Relaxed structures: F-43m CuBr(110) on F-43m BeTe(110)

1 cell of CuBr(110) on 1 of BeTe(110), with [1-10] along [1-10]; the film is strained by +0.4% and +0.4% in the plane and −0.4% along its normal. The learned potential PET-MAD placed the film on the substrate, for up to three pairs of terminations. DFT then relaxed up to 6 Å on each side of the interface, with the rest of the substrate held and the rest of the film rigid, and the same atoms of each slab alone.

The interface (10 Be, 12 Br, 12 Cu and 10 Te atoms), relaxed in r2SCAN+rVV10:
44
Lattice="3.9915 0 0 0 5.6448 0 0 0 56" pbc="T T F"
Te 0.005 1.301 7.044
Be 2.001 2.413 7.685
Be 0.002 0.013 9.126
Te 1.998 4.237 9.209
Te 0.002 1.399 11.173
Be 1.998 2.812 11.199
Be 0 0 13.169
Te 1.996 4.234 13.169
Te 0 1.411 15.165
Be 1.996 2.822 15.165
Be 0 0 17.161
Te 1.996 4.234 17.161
Te 0 1.411 19.157
Be 1.996 2.822 19.157
Te 1.998 4.239 21.133
Be 0.002 0.002 21.152
Be 1.996 2.831 23.114
Te 0.001 1.422 23.155
Te 1.991 4.217 25.101
Be 3.987 5.582 25.089
Cu 1.986 2.62 26.988
Br 3.982 1.105 27.079
Cu 3.973 5.234 29.005
Br 1.977 3.848 29.127
Br 3.964 1.007 31.024
Cu 1.969 2.389 31.081
Br 1.961 3.854 33.025
Cu 3.959 5.252 33.024
Br 3.957 1.031 35.004
Cu 1.963 2.429 35.003
Br 1.961 3.854 36.984
Cu 3.959 5.252 36.983
Br 3.957 1.031 38.963
Cu 1.963 2.429 38.962
Br 1.961 3.854 40.942
Cu 3.959 5.252 40.941
Br 3.957 1.031 42.922
Cu 1.963 2.429 42.921
Br 1.966 4.025 44.747
Cu 3.964 5.384 45.153
Br 3.965 1.419 46.843
Cu 1.97 3.021 46.94
Cu 3.976 4.748 47.703
Br 1.979 4.226 48.967

The strained slab of F-43m CuBr(110) alone (12 Br and 12 Cu atoms), relaxed in r2SCAN+rVV10:
24
Lattice="3.9915 0 0 0 5.6448 0 0 0 35.84" pbc="T T F"
Br 3.971 1.397 6.919
Cu 1.975 1.966 8.168
Cu 3.989 0.238 8.965
Br 1.984 4.261 9.065
Cu 1.955 2.558 10.718
Br 3.954 1.217 11.155
Br 1.953 3.861 12.979
Cu 3.95 5.259 12.978
Br 3.949 1.039 14.958
Cu 1.955 2.437 14.957
Br 1.953 3.861 16.938
Cu 3.95 5.259 16.937
Br 3.949 1.039 18.917
Cu 1.955 2.437 18.916
Br 1.953 3.861 20.896
Cu 3.95 5.259 20.895
Br 3.949 1.039 22.875
Cu 1.955 2.437 22.875
Br 1.957 4.033 24.701
Cu 3.956 5.392 25.107
Br 3.956 1.426 26.797
Cu 1.962 3.029 26.893
Cu 3.968 4.756 27.657
Br 1.971 4.234 28.921
